Relaxed structures from a DFT study of these cases:
- dichlorobis(cyclopentadienyl)hafnium adsorbed on a full inhibitor layer of (dimethylamino)trimethylsilane (bound by SiMe3(NMe2) + H* → SiC3H9* + C2H7N; 2.5 per nm²) on amorphous HfO2 with 6.7 OH per nm²
- the reaction O-H* + HfCp2Cl2 → O-Hf(C5H5)2Cl* + HCl (HfCp2Cl2 = dichlorobis(cyclopentadienyl)hafnium) at a full inhibitor layer of (dimethylamino)trimethylsilane (bound by SiMe3(NMe2) + H* → SiC3H9* + C2H7N; 2.5 per nm²) on amorphous HfO2 with 6.7 OH per nm²
- the reaction O-H* + HfCp2Cl2 → O-Hf(C5H5)Cl2* + CpH (HfCp2Cl2 = dichlorobis(cyclopentadienyl)hafnium) at a full inhibitor layer of (dimethylamino)trimethylsilane (bound by SiMe3(NMe2) + H* → SiC3H9* + C2H7N; 2.5 per nm²) on amorphous HfO2 with 6.7 OH per nm²
- the reaction O-[C3H9Si]* + HfCp2Cl2 → O-Hf(C5H5)2Cl* + [C3H9Si]Cl (HfCp2Cl2 = dichlorobis(cyclopentadienyl)hafnium) at a full inhibitor layer of (dimethylamino)trimethylsilane (bound by SiMe3(NMe2) + H* → SiC3H9* + C2H7N; 2.5 per nm²) on amorphous HfO2 with 6.7 OH per nm²
- dichlorobis(cyclopentadienyl)hafnium adsorbed on a full inhibitor layer of (dimethylamino)trimethylsilane (bound by SiMe3(NMe2) + H* → SiC3H9* + C2H7N; 2.5 per nm²), less one molecule per cell, on amorphous HfO2 with 6.7 OH per nm²
- the reaction O-H* + HfCp2Cl2 → O-Hf(C5H5)2Cl* + HCl (HfCp2Cl2 = dichlorobis(cyclopentadienyl)hafnium) at a full inhibitor layer of (dimethylamino)trimethylsilane (bound by SiMe3(NMe2) + H* → SiC3H9* + C2H7N; 2.5 per nm²), less one molecule per cell, on amorphous HfO2 with 6.7 OH per nm²
- the reaction O-H* + HfCp2Cl2 → O-Hf(C5H5)Cl2* + CpH (HfCp2Cl2 = dichlorobis(cyclopentadienyl)hafnium) at a full inhibitor layer of (dimethylamino)trimethylsilane (bound by SiMe3(NMe2) + H* → SiC3H9* + C2H7N; 2.5 per nm²), less one molecule per cell, on amorphous HfO2 with 6.7 OH per nm²
- the reaction O-[C3H9Si]* + HfCp2Cl2 → O-Hf(C5H5)2Cl* + [C3H9Si]Cl (HfCp2Cl2 = dichlorobis(cyclopentadienyl)hafnium) at a full inhibitor layer of (dimethylamino)trimethylsilane (bound by SiMe3(NMe2) + H* → SiC3H9* + C2H7N; 2.5 per nm²), less one molecule per cell, on amorphous HfO2 with 6.7 OH per nm²

They can include metastable forms and reference structures, such as a clean host or a free molecule. Learned potentials proposed many of the starting structures, and made any amorphous part.

A slab (C16Cl2H40Hf29O63Si2), relaxed in r2SCAN+rVV10 with the first 49 atoms held:
152
Lattice="11.0452 0 0 -0.3012 10.8186 0 0 0 30" pbc="T T F"
H 3.936 6.808 6
O 4.147 7.473 6.655
H 0.503 1.544 7.021
H 2.618 3.776 7.005
O 1.034 0.885 7.479
O 1.971 3.436 7.627
H 6.892 8.544 7.691
O 1.544 9.102 7.87
O 9.528 8.735 8.066
Hf 3.057 7.979 8.209
H 4.377 10.627 8.22
O 2.018 6.307 8.3
O 4.565 9.685 8.312
O 6.901 8.257 8.61
Hf -0.088 9.996 8.559
O 10.165 4.413 8.75
Hf 2.333 1.742 8.914
O 4.261 1.958 8.916
Hf 1.026 4.792 8.981
H 6.879 6.044 8.958
O 9.872 0.572 9.287
O 6.962 5.309 9.578
O 7.571 2.533 9.751
Hf 8.725 8.243 9.782
O 1.72 0.124 9.932
Hf 5.617 9.168 10.042
O 1.548 3.061 10.13
Hf 8.717 4.309 10.109
O 3.958 7.954 10.117
Hf 5.618 2.347 10.356
O 9.403 6.454 10.389
O 10.53 9.066 10.431
O 5.564 0.263 10.567
Hf 8.797 1.012 10.78
O 7.66 9.826 10.836
O 0.983 5.385 10.872
O 5.046 4.194 10.951
O 6.887 7.56 10.973
O 9.74 2.813 11.216
Hf 6.206 5.764 11.69
O 1.466 8.172 11.661
Hf 0.733 10.249 11.7
Hf -0.152 6.857 11.828
Hf 0.517 3.438 11.92
O 7.726 4.499 11.956
O 4.279 2.079 12.061
O 6.846 1.814 12.203
Hf 3.387 7.977 12.179
O 5.192 9.052 12.168
O 9.96 0.172 12.266
O 0.989 1.487 12.34
O 4.184 6.122 12.354
O 2.786 10.179 12.543
Hf 5.16 0.299 12.625
O 10.292 5.046 12.599
Hf 7.387 8.707 12.742
Hf 4.048 3.959 12.818
O 9.407 8.102 12.788
O 2.082 3.978 13.147
O 6.753 6.898 13.473
O 6.694 10.468 13.49
Hf 7.491 3.146 13.597
O 5.812 4.31 13.608
O 0.446 9.908 13.733
O 0.373 6.891 13.93
Hf 10.789 1.068 13.991
O -0.06 3.162 14.204
O 2.994 8.115 14.246
O 8.864 1.742 14.275
O 4.44 0.116 14.51
Hf 10.225 5.164 14.582
O 8.285 4.707 14.821
Hf 10.144 8.609 14.75
O 7.952 8.78 14.832
Hf 2.248 10.09 14.761
O 3.896 2.83 14.942
H 5.787 4.893 14.942
O 1.578 1.237 15.049
Hf 7.904 0.151 15.146
O 6.556 1.9 15.063
Hf 1.876 3.339 15.107
O 3.213 5.239 15.105
Hf 7.417 6.716 15.375
Hf 1.906 6.822 15.386
O 9.627 10.535 15.403
O 9.457 6.852 15.64
O 0.756 5.047 15.804
O 5.868 5.341 15.867
O 0.985 8.64 15.888
Hf 4.873 1.408 15.984
O 3.118 10.755 16.687
O 6.209 10.798 16.694
Hf 4.177 4.818 16.872
O 6.593 7.744 16.896
H 10.545 2.551 17.019
H 6.08 9.881 17.001
O 2.49 3.489 17.168
O 2.928 6.56 17.217
H 0.417 1.091 17.401
O 5.075 2.915 17.493
H 5.952 7.301 17.465
H 2.855 10.441 17.559
C 0.078 2.047 17.804
H 7.654 4.167 17.812
H 5.897 2.99 17.985
H 3.068 7.154 17.965
H 8.318 5.769 18.106
H 0.081 5.144 18.213
H 0.523 9.646 18.328
Si 1.462 3.141 18.424
O 5.011 5.581 18.538
H 10.417 1.848 18.617
C 7.841 4.911 18.593
C 0.675 4.717 19.023
H -0.103 7.169 19.061
H 8.583 4.489 19.277
H 1.426 5.453 19.314
C 0.078 9.377 19.275
Cl 3.211 9.028 19.441
H 2.875 1.385 19.485
Si 6.305 5.465 19.533
H 7.251 7.756 19.619
C 10.804 8.053 19.664
C 2.469 2.358 19.773
H 0.015 4.525 19.874
H 3.319 3.003 20.014
C 6.651 7.139 20.293
C -0.252 10.236 20.337
H 0.224 0.481 20.374
H 5.742 3.215 20.465
H 5.717 7.676 20.47
H 3.314 6.209 20.613
H 1.9 2.216 20.695
C 5.945 4.208 20.874
C 10.235 8.106 20.959
H 7.183 7.058 21.245
Hf 1.572 8.759 21.225
C 10.247 9.451 21.388
H 5.076 4.495 21.473
H 0.831 5.717 21.506
C 2.855 6.627 21.498
H 9.859 7.265 21.52
H 6.795 4.113 21.556
C 1.545 6.385 21.958
H 4.445 7.983 22.275
H 9.909 9.821 22.344
C 3.459 7.56 22.38
Cl 2.056 10.769 22.44
C 1.331 7.176 23.119
C 2.527 7.876 23.389
H 0.429 7.208 23.71
H 2.679 8.584 24.186

A slab (C16Cl2H40Hf29O63Si2), relaxed in r2SCAN+rVV10 with the first 49 atoms held:
152
Lattice="11.0452 0 0 -0.3012 10.8186 0 0 0 30" pbc="T T F"
H 3.936 6.808 6
O 4.147 7.473 6.655
H 0.503 1.544 7.021
H 2.618 3.776 7.005
O 1.034 0.885 7.479
O 1.971 3.436 7.627
H 6.892 8.544 7.691
O 1.544 9.102 7.87
O 9.528 8.735 8.066
Hf 3.057 7.979 8.209
H 4.377 10.627 8.22
O 2.018 6.307 8.3
O 4.565 9.685 8.312
O 6.901 8.257 8.61
Hf -0.088 9.996 8.559
O 10.165 4.413 8.75
Hf 2.333 1.742 8.914
O 4.261 1.958 8.916
Hf 1.026 4.792 8.981
H 6.879 6.044 8.958
O 9.872 0.572 9.287
O 6.962 5.309 9.578
O 7.571 2.533 9.751
Hf 8.725 8.243 9.782
O 1.72 0.124 9.932
Hf 5.617 9.168 10.042
O 1.548 3.061 10.13
Hf 8.717 4.309 10.109
O 3.958 7.954 10.117
Hf 5.618 2.347 10.356
O 9.403 6.454 10.389
O 10.53 9.066 10.431
O 5.564 0.263 10.567
Hf 8.797 1.012 10.78
O 7.66 9.826 10.836
O 0.983 5.385 10.872
O 5.046 4.194 10.951
O 6.887 7.56 10.973
O 9.74 2.813 11.216
Hf 6.206 5.764 11.69
O 1.466 8.172 11.661
Hf 0.733 10.249 11.7
Hf -0.152 6.857 11.828
Hf 0.517 3.438 11.92
O 7.726 4.499 11.956
O 4.279 2.079 12.061
O 6.846 1.814 12.203
Hf 3.387 7.977 12.179
O 5.192 9.052 12.168
O 9.964 0.176 12.263
O 0.994 1.493 12.346
O 4.184 6.124 12.355
O 2.784 10.186 12.549
Hf 5.162 0.3 12.628
O 10.287 5.042 12.6
Hf 7.382 8.699 12.744
Hf 4.047 3.95 12.827
O 9.404 8.105 12.79
O 2.074 4.008 13.153
O 6.754 6.895 13.478
O 6.704 10.468 13.483
Hf 7.483 3.154 13.594
O 5.81 4.317 13.626
O 0.443 9.911 13.73
O 0.378 6.881 13.918
Hf 10.786 1.071 13.991
O -0.055 3.16 14.211
O 3.004 8.113 14.24
O 8.86 1.749 14.282
O 4.466 0.074 14.521
Hf 10.232 5.155 14.585
Hf 10.143 8.612 14.743
O 3.871 2.784 14.837
O 8.289 4.71 14.838
O 7.943 8.774 14.844
Hf 2.251 10.089 14.755
O 6.539 1.897 15.04
H 5.778 4.91 14.999
Hf 7.895 0.157 15.144
O 1.566 1.231 15.06
Hf 1.881 3.337 15.106
O 3.222 5.232 15.138
Hf 7.444 6.714 15.386
Hf 1.906 6.821 15.359
O 9.619 10.536 15.4
O 9.477 6.85 15.626
O 0.76 5.039 15.818
O 5.867 5.371 15.912
O 0.982 8.636 15.865
Hf 4.847 1.433 15.956
O 6.514 0.017 16.708
O 3.11 10.761 16.677
Hf 4.164 4.875 16.925
O 6.738 7.67 17.008
H 6.072 9.935 17.046
H 10.649 2.574 17.242
O 2.577 3.453 17.156
O 2.893 6.624 17.202
H 0.566 1.099 17.379
O 5.16 2.984 17.409
H 2.647 10.594 17.505
H 6.136 7.201 17.596
H 6.072 3.13 17.681
H 10.46 9.836 17.763
C 0.245 1.993 17.917
H 2.909 7.195 17.979
H 0.174 7.303 18.081
Si 1.691 3.017 18.503
C 10.068 9.155 18.503
H 0.348 5.066 18.611
O 4.807 5.539 18.684
C 10.472 7.807 18.673
H 10.681 1.688 18.771
C 1.027 4.563 19.304
H 3.033 1.098 19.365
H 7.727 5.332 19.424
Cl 2.192 9.166 19.432
C 9.085 9.439 19.471
H 1.825 5.263 19.567
H 8.59 10.387 19.613
C 2.845 2.131 19.663
H 3.805 2.652 19.674
H 6.232 8.142 19.691
C 9.759 7.267 19.76
H 9.847 6.262 20.138
H 6.993 3.92 20.202
H 0.476 4.3 20.212
Si 5.422 5.832 20.163
C 7.1 5.007 20.259
H 4.567 8.146 20.265
C 8.911 8.288 20.274
C 5.546 7.682 20.408
H 2.443 2.107 20.678
Hf 0.157 8.992 20.754
H 8.224 8.19 21.099
Cl 0.092 0.497 21.25
H 7.631 5.235 21.188
H 3.304 5.522 21.436
H 5.888 7.939 21.415
H 4.258 4.041 21.452
C 4.321 5.13 21.504
H 0.949 6.086 21.628
H 2.89 7.907 21.965
C 0.847 7.04 22.122
C 1.875 7.993 22.318
H 4.706 5.393 22.494
C 10.711 7.549 22.721
H 9.756 7.048 22.76
C 1.325 9.101 22.989
C -0.043 8.824 23.244
H 1.839 10.017 23.234
H 10.304 9.49 23.728

A slab (C6H30Hf28O63Si2), relaxed in r2SCAN+rVV10 with the first 49 atoms held:
129
Lattice="11.0452 0 0 -0.3012 10.8186 0 0 0 30" pbc="T T F"
H 3.936 6.808 6
O 4.147 7.473 6.655
H 0.503 1.544 7.021
H 2.618 3.776 7.005
O 1.034 0.885 7.479
O 1.971 3.436 7.627
H 6.892 8.544 7.691
O 1.544 9.102 7.87
O 9.528 8.735 8.066
Hf 3.057 7.979 8.209
H 4.377 10.627 8.22
O 2.018 6.307 8.3
O 4.565 9.685 8.312
O 6.901 8.257 8.61
Hf -0.088 9.996 8.559
O 10.165 4.413 8.75
Hf 2.333 1.742 8.914
O 4.261 1.958 8.916
Hf 1.026 4.792 8.981
H 6.879 6.044 8.958
O 9.872 0.572 9.287
O 6.962 5.309 9.578
O 7.571 2.533 9.751
Hf 8.725 8.243 9.782
O 1.72 0.124 9.932
Hf 5.617 9.168 10.042
O 1.548 3.061 10.13
Hf 8.717 4.309 10.109
O 3.958 7.954 10.117
Hf 5.618 2.347 10.356
O 9.403 6.454 10.389
O 10.53 9.066 10.431
O 5.564 0.263 10.567
Hf 8.797 1.012 10.78
O 7.66 9.826 10.836
O 0.983 5.385 10.872
O 5.046 4.194 10.951
O 6.887 7.56 10.973
O 9.74 2.813 11.216
Hf 6.206 5.764 11.69
O 1.466 8.172 11.661
Hf 0.733 10.249 11.7
Hf -0.152 6.857 11.828
Hf 0.517 3.438 11.92
O 7.726 4.499 11.956
O 4.279 2.079 12.061
O 6.846 1.814 12.203
Hf 3.387 7.977 12.179
O 5.192 9.052 12.168
O 9.966 0.176 12.262
O 0.996 1.492 12.35
O 4.181 6.123 12.351
Hf 5.162 0.3 12.63
O 10.29 5.044 12.601
O 2.786 10.187 12.552
Hf 7.387 8.703 12.741
Hf 4.045 3.955 12.823
O 9.408 8.103 12.79
O 2.075 3.997 13.154
O 6.753 6.896 13.472
O 6.705 10.471 13.479
Hf 7.49 3.151 13.592
O 5.811 4.314 13.616
O 0.445 9.913 13.731
O 0.379 6.883 13.924
Hf 10.786 1.071 13.994
O -0.056 3.162 14.212
O 3.001 8.11 14.242
O 8.861 1.746 14.276
O 4.472 0.06 14.53
Hf 10.233 5.16 14.586
Hf 10.146 8.613 14.749
O 8.291 4.707 14.827
O 7.947 8.779 14.834
Hf 2.251 10.084 14.752
O 3.876 2.793 14.864
O 6.542 1.9 15.04
H 5.794 4.89 14.968
Hf 7.897 0.153 15.141
O 1.559 1.234 15.08
Hf 1.877 3.339 15.113
O 3.222 5.23 15.128
Hf 7.432 6.714 15.372
Hf 1.904 6.822 15.375
O 9.619 10.536 15.399
O 9.466 6.852 15.628
O 0.763 5.042 15.817
O 5.882 5.342 15.888
O 0.988 8.639 15.867
Hf 4.856 1.428 15.957
O 3.09 10.772 16.689
O 6.203 10.817 16.691
Hf 4.185 4.85 16.9
O 6.646 7.708 16.931
H 6.068 9.908 17.01
O 2.553 3.455 17.175
O 2.925 6.595 17.2
H 10.486 2.933 17.252
H 2.753 0.065 17.4
H 0.221 1.351 17.408
O 5.146 2.959 17.44
H 6.027 7.241 17.505
H 6.06 3.105 17.711
C 0.026 2.295 17.923
H 2.996 7.104 18.009
Si 1.59 3.139 18.5
H 7.971 5.252 18.466
O 4.928 5.612 18.589
H 0.626 5.401 18.697
H 10.436 2.078 18.788
H 2.7 1.021 19.28
H 7.457 3.751 19.256
C 1.185 4.739 19.362
C 7.569 4.831 19.392
H 6.793 7.966 19.555
C 2.54 2.032 19.664
H 2.094 5.258 19.677
H 3.524 2.459 19.868
Si 5.949 5.651 19.866
H 8.329 4.97 20.167
H 0.58 4.554 20.254
C 6.265 7.429 20.346
H 5.327 7.958 20.543
H 2.013 1.935 20.617
H 5.075 3.67 21.086
C 5.193 4.734 21.307
H 6.873 7.488 21.253
H 4.207 5.132 21.56
H 5.821 4.817 22.198

A slab (C6H30Hf28O63Si2), relaxed in r2SCAN+rVV10 with the first 49 atoms held:
129
Lattice="11.0452 0 0 -0.3012 10.8186 0 0 0 30" pbc="T T F"
H 3.936 6.808 6
O 4.147 7.473 6.655
H 0.503 1.544 7.021
H 2.618 3.776 7.005
O 1.034 0.885 7.479
O 1.971 3.436 7.627
H 6.892 8.544 7.691
O 1.544 9.102 7.87
O 9.528 8.735 8.066
Hf 3.057 7.979 8.209
H 4.377 10.627 8.22
O 2.018 6.307 8.3
O 4.565 9.685 8.312
O 6.901 8.257 8.61
Hf -0.088 9.996 8.559
O 10.165 4.413 8.75
Hf 2.333 1.742 8.914
O 4.261 1.958 8.916
Hf 1.026 4.792 8.981
H 6.879 6.044 8.958
O 9.872 0.572 9.287
O 6.962 5.309 9.578
O 7.571 2.533 9.751
Hf 8.725 8.243 9.782
O 1.72 0.124 9.932
Hf 5.617 9.168 10.042
O 1.548 3.061 10.13
Hf 8.717 4.309 10.109
O 3.958 7.954 10.117
Hf 5.618 2.347 10.356
O 9.403 6.454 10.389
O 10.53 9.066 10.431
O 5.564 0.263 10.567
Hf 8.797 1.012 10.78
O 7.66 9.826 10.836
O 0.983 5.385 10.872
O 5.046 4.194 10.951
O 6.887 7.56 10.973
O 9.74 2.813 11.216
Hf 6.206 5.764 11.69
O 1.466 8.172 11.661
Hf 0.733 10.249 11.7
Hf -0.152 6.857 11.828
Hf 0.517 3.438 11.92
O 7.726 4.499 11.956
O 4.279 2.079 12.061
O 6.846 1.814 12.203
Hf 3.387 7.977 12.179
O 5.192 9.052 12.168
O 9.966 0.176 12.261
O 0.995 1.491 12.348
O 4.182 6.121 12.353
Hf 5.163 0.299 12.631
O 10.289 5.043 12.597
O 2.787 10.186 12.55
Hf 7.387 8.702 12.741
Hf 4.046 3.958 12.822
O 9.407 8.103 12.79
O 2.079 3.982 13.153
O 6.751 6.894 13.472
O 6.706 10.469 13.477
Hf 7.49 3.148 13.594
O 5.809 4.307 13.621
O 0.446 9.912 13.731
O 0.378 6.885 13.919
Hf 10.789 1.071 13.993
O -0.058 3.163 14.212
O 3.001 8.109 14.238
O 8.864 1.745 14.275
O 4.469 0.059 14.529
Hf 10.229 5.162 14.581
Hf 10.148 8.611 14.749
O 8.287 4.708 14.824
O 7.943 8.775 14.836
Hf 2.25 10.081 14.753
O 3.883 2.801 14.922
O 6.546 1.889 15.038
H 5.79 4.889 14.975
Hf 7.902 0.15 15.138
O 1.561 1.234 15.078
Hf 1.873 3.341 15.118
O 3.215 5.222 15.119
Hf 7.431 6.709 15.371
Hf 1.908 6.817 15.371
O 9.622 10.533 15.397
O 9.465 6.851 15.625
O 0.756 5.051 15.811
O 5.876 5.342 15.895
O 0.988 8.634 15.867
Hf 4.872 1.408 15.97
O 3.096 10.754 16.693
O 6.215 10.799 16.695
Hf 4.179 4.818 16.895
O 6.655 7.702 16.942
H 6.089 9.884 17.003
H 10.441 2.879 17.22
O 2.494 3.497 17.185
O 2.962 6.603 17.181
H 2.773 0.027 17.417
H 0.243 1.34 17.431
O 5.083 2.905 17.47
H 6.083 7.19 17.525
C -0.005 2.287 17.92
H 5.87 3.021 18.009
H 3.005 7.138 17.976
Si 1.509 3.222 18.497
H 0.459 5.454 18.538
O 4.893 5.47 18.635
H 10.397 2.06 18.775
H 4.47 8.475 19.187
H 2.755 1.228 19.337
C 1.002 4.843 19.262
H 7.353 7.229 19.474
H 1.872 5.413 19.598
C 2.48 2.21 19.728
H 3.409 2.725 19.986
H 0.357 4.683 20.13
Si 5.148 6.235 20.055
H 3.121 7.707 20.051
C 4.206 7.86 20.053
H 7.545 5.643 20.222
C 6.972 6.574 20.26
H 1.914 2.054 20.65
H 4.434 8.45 20.945
H 7.18 7.048 21.223
H 3.481 4.953 21.394
H 5.081 4.217 21.493
C 4.549 5.171 21.469
H 4.718 5.665 22.43

A slab (C6H30Hf28O63Si2), relaxed in r2SCAN+rVV10 with the first 49 atoms held:
129
Lattice="11.0452 0 0 -0.3012 10.8186 0 0 0 30" pbc="T T F"
H 3.936 6.808 6
O 4.147 7.473 6.655
H 0.503 1.544 7.021
H 2.618 3.776 7.005
O 1.034 0.885 7.479
O 1.971 3.436 7.627
H 6.892 8.544 7.691
O 1.544 9.102 7.87
O 9.528 8.735 8.066
Hf 3.057 7.979 8.209
H 4.377 10.627 8.22
O 2.018 6.307 8.3
O 4.565 9.685 8.312
O 6.901 8.257 8.61
Hf -0.088 9.996 8.559
O 10.165 4.413 8.75
Hf 2.333 1.742 8.914
O 4.261 1.958 8.916
Hf 1.026 4.792 8.981
H 6.879 6.044 8.958
O 9.872 0.572 9.287
O 6.962 5.309 9.578
O 7.571 2.533 9.751
Hf 8.725 8.243 9.782
O 1.72 0.124 9.932
Hf 5.617 9.168 10.042
O 1.548 3.061 10.13
Hf 8.717 4.309 10.109
O 3.958 7.954 10.117
Hf 5.618 2.347 10.356
O 9.403 6.454 10.389
O 10.53 9.066 10.431
O 5.564 0.263 10.567
Hf 8.797 1.012 10.78
O 7.66 9.826 10.836
O 0.983 5.385 10.872
O 5.046 4.194 10.951
O 6.887 7.56 10.973
O 9.74 2.813 11.216
Hf 6.206 5.764 11.69
O 1.466 8.172 11.661
Hf 0.733 10.249 11.7
Hf -0.152 6.857 11.828
Hf 0.517 3.438 11.92
O 7.726 4.499 11.956
O 4.279 2.079 12.061
O 6.846 1.814 12.203
Hf 3.387 7.977 12.179
O 5.192 9.052 12.168
O 9.964 0.175 12.263
O 0.994 1.49 12.347
O 4.18 6.121 12.348
O 2.787 10.185 12.549
Hf 5.162 0.299 12.628
O 10.291 5.044 12.6
Hf 7.387 8.705 12.741
Hf 4.042 3.96 12.817
O 9.409 8.102 12.789
O 2.077 3.979 13.154
O 6.754 6.896 13.472
O 6.702 10.47 13.481
Hf 7.494 3.149 13.592
O 5.81 4.307 13.604
O 0.446 9.913 13.731
O 0.38 6.886 13.925
Hf 10.788 1.072 13.993
O -0.059 3.164 14.215
O 2.999 8.11 14.242
O 8.862 1.743 14.272
O 4.465 0.069 14.526
Hf 10.229 5.164 14.585
Hf 10.146 8.612 14.749
O 8.289 4.706 14.819
O 7.949 8.781 14.832
Hf 2.249 10.082 14.754
O 3.887 2.815 14.923
H 5.793 4.89 14.93
O 6.549 1.9 15.049
Hf 7.902 0.152 15.141
O 1.564 1.237 15.075
Hf 1.871 3.343 15.12
O 3.216 5.233 15.106
Hf 7.423 6.714 15.374
Hf 1.905 6.822 15.382
O 9.623 10.536 15.399
O 9.461 6.854 15.629
O 0.759 5.051 15.816
O 5.878 5.335 15.857
O 0.988 8.639 15.871
Hf 4.868 1.411 15.967
O 3.092 10.757 16.689
O 6.208 10.802 16.692
Hf 4.194 4.818 16.868
O 6.606 7.726 16.907
H 6.079 9.884 16.993
H 10.394 2.996 17.24
O 2.512 3.487 17.185
O 2.955 6.566 17.201
H 0.18 1.431 17.336
H 2.764 0.038 17.409
O 5.097 2.912 17.479
H 5.99 7.251 17.48
H 7.685 4.2 17.775
C -0.041 2.353 17.883
H 5.964 2.996 17.889
H 3.053 7.076 18.008
H 8.318 5.789 18.178
Si 1.506 3.214 18.485
O 5.029 5.597 18.522
C 7.847 4.896 18.604
H 0.599 5.509 18.597
H 10.382 2.082 18.742
H 2.632 1.131 19.29
H 8.583 4.442 19.273
C 1.072 4.828 19.308
Si 6.287 5.371 19.548
C 2.416 2.123 19.695
H 1.96 5.319 19.715
H 6.834 7.77 19.783
H 3.372 2.573 19.97
H 0.38 4.66 20.138
H 5.757 3.034 20.276
C 6.638 6.949 20.477
H 1.834 1.984 20.609
C 5.86 4.009 20.76
H 7.52 6.837 21.115
H 5.798 7.235 21.115
H 4.913 4.225 21.261
H 6.626 3.912 21.533

A slab (C16ClH39Hf29O63Si2), relaxed in r2SCAN+rVV10 with the first 49 atoms held:
150
Lattice="11.0452 0 0 -0.3012 10.8186 0 0 0 30" pbc="T T F"
H 3.936 6.808 6
O 4.147 7.473 6.655
H 0.503 1.544 7.021
H 2.618 3.776 7.005
O 1.034 0.885 7.479
O 1.971 3.436 7.627
H 6.892 8.544 7.691
O 1.544 9.102 7.87
O 9.528 8.735 8.066
Hf 3.057 7.979 8.209
H 4.377 10.627 8.22
O 2.018 6.307 8.3
O 4.565 9.685 8.312
O 6.901 8.257 8.61
Hf -0.088 9.996 8.559
O 10.165 4.413 8.75
Hf 2.333 1.742 8.914
O 4.261 1.958 8.916
Hf 1.026 4.792 8.981
H 6.879 6.044 8.958
O 9.872 0.572 9.287
O 6.962 5.309 9.578
O 7.571 2.533 9.751
Hf 8.725 8.243 9.782
O 1.72 0.124 9.932
Hf 5.617 9.168 10.042
O 1.548 3.061 10.13
Hf 8.717 4.309 10.109
O 3.958 7.954 10.117
Hf 5.618 2.347 10.356
O 9.403 6.454 10.389
O 10.53 9.066 10.431
O 5.564 0.263 10.567
Hf 8.797 1.012 10.78
O 7.66 9.826 10.836
O 0.983 5.385 10.872
O 5.046 4.194 10.951
O 6.887 7.56 10.973
O 9.74 2.813 11.216
Hf 6.206 5.764 11.69
O 1.466 8.172 11.661
Hf 0.733 10.249 11.7
Hf -0.152 6.857 11.828
Hf 0.517 3.438 11.92
O 7.726 4.499 11.956
O 4.279 2.079 12.061
O 6.846 1.814 12.203
Hf 3.387 7.977 12.179
O 5.192 9.052 12.168
O 9.965 0.18 12.254
O 0.996 1.491 12.345
O 4.173 6.118 12.348
Hf 5.178 0.299 12.648
O 10.279 5.046 12.583
O 2.79 10.197 12.567
Hf 4.041 3.965 12.802
O 9.392 8.102 12.797
Hf 7.366 8.683 12.763
O 2.078 3.982 13.15
O 6.726 6.878 13.478
O 6.708 10.452 13.505
Hf 7.477 3.136 13.595
O 5.793 4.287 13.625
O 0.443 9.909 13.722
O 0.381 6.888 13.902
Hf 10.77 1.07 13.977
O -0.072 3.169 14.183
O 3.007 8.108 14.236
O 8.851 1.747 14.326
O 4.504 0.002 14.566
Hf 10.225 5.159 14.563
Hf 10.145 8.595 14.732
Hf 2.243 10.08 14.749
O 8.277 4.705 14.827
O 7.915 8.732 14.887
O 6.493 1.857 14.97
O 3.852 2.784 14.954
H 5.721 4.881 14.999
O 1.518 1.241 15.083
Hf 1.848 3.344 15.111
O 3.207 5.205 15.13
Hf 7.896 0.138 15.188
Hf 7.448 6.639 15.392
Hf 1.913 6.817 15.362
O 9.614 10.513 15.351
O 9.483 6.832 15.615
O 0.759 5.074 15.773
O 5.822 5.322 15.915
O 0.986 8.633 15.853
Hf 4.859 1.428 15.959
O 3.038 10.812 16.669
H 10.507 2.527 16.774
O 6.82 0.146 16.939
Hf 4.129 4.792 16.934
O 2.379 3.534 17.198
O 2.97 6.624 17.173
O 6.915 7.358 17.178
H 8.893 8.746 17.312
H 2.684 0.153 17.356
H 10.08 4.122 17.406
H 10.118 0.461 17.516
O 4.993 2.883 17.481
C 10.543 3.166 17.662
H 6.283 6.835 17.684
H 4.449 9.208 17.816
H 2.97 7.086 18.014
H 5.739 2.882 18.108
C 8.992 9.338 18.206
C 9.446 10.673 18.325
H 9.899 2.696 18.408
Si 1.207 3.434 18.38
O 4.716 5.412 18.746
H 0.755 5.819 18.745
C 4.768 9.519 18.799
Hf 6.977 10.656 18.858
H 4.263 0.774 18.963
H 1.412 1.023 18.955
Cl 7.363 2.244 19.389
C 1.139 5.009 19.369
C 4.523 10.778 19.391
C 1.649 1.97 19.451
H 5.973 7.796 19.499
C 8.625 8.882 19.489
C 9.664 0.215 19.689
H 2.708 1.977 19.702
H 7.365 5.729 19.708
H 8.253 7.897 19.714
C 5.595 8.787 19.675
H 2.111 5.312 19.758
H 9.91 1.176 20.107
H 0.46 4.89 20.218
H 1.093 1.978 20.392
H 4.897 2.825 20.425
Si 4.996 5.314 20.358
C 8.86 9.934 20.409
C 6.834 5.602 20.655
H 3.669 7.43 20.73
C 5.174 10.806 20.652
C 5.823 9.574 20.833
C 4.507 3.64 21.033
H 3.422 3.545 21.097
H 7.282 4.74 21.154
H 5.488 0.821 21.336
H 7.026 6.48 21.277
C 3.954 6.556 21.318
H 8.684 9.907 21.473
H 3.039 6.09 21.689
H 6.404 9.28 21.692
H 4.907 3.522 22.045
H 4.503 6.926 22.188
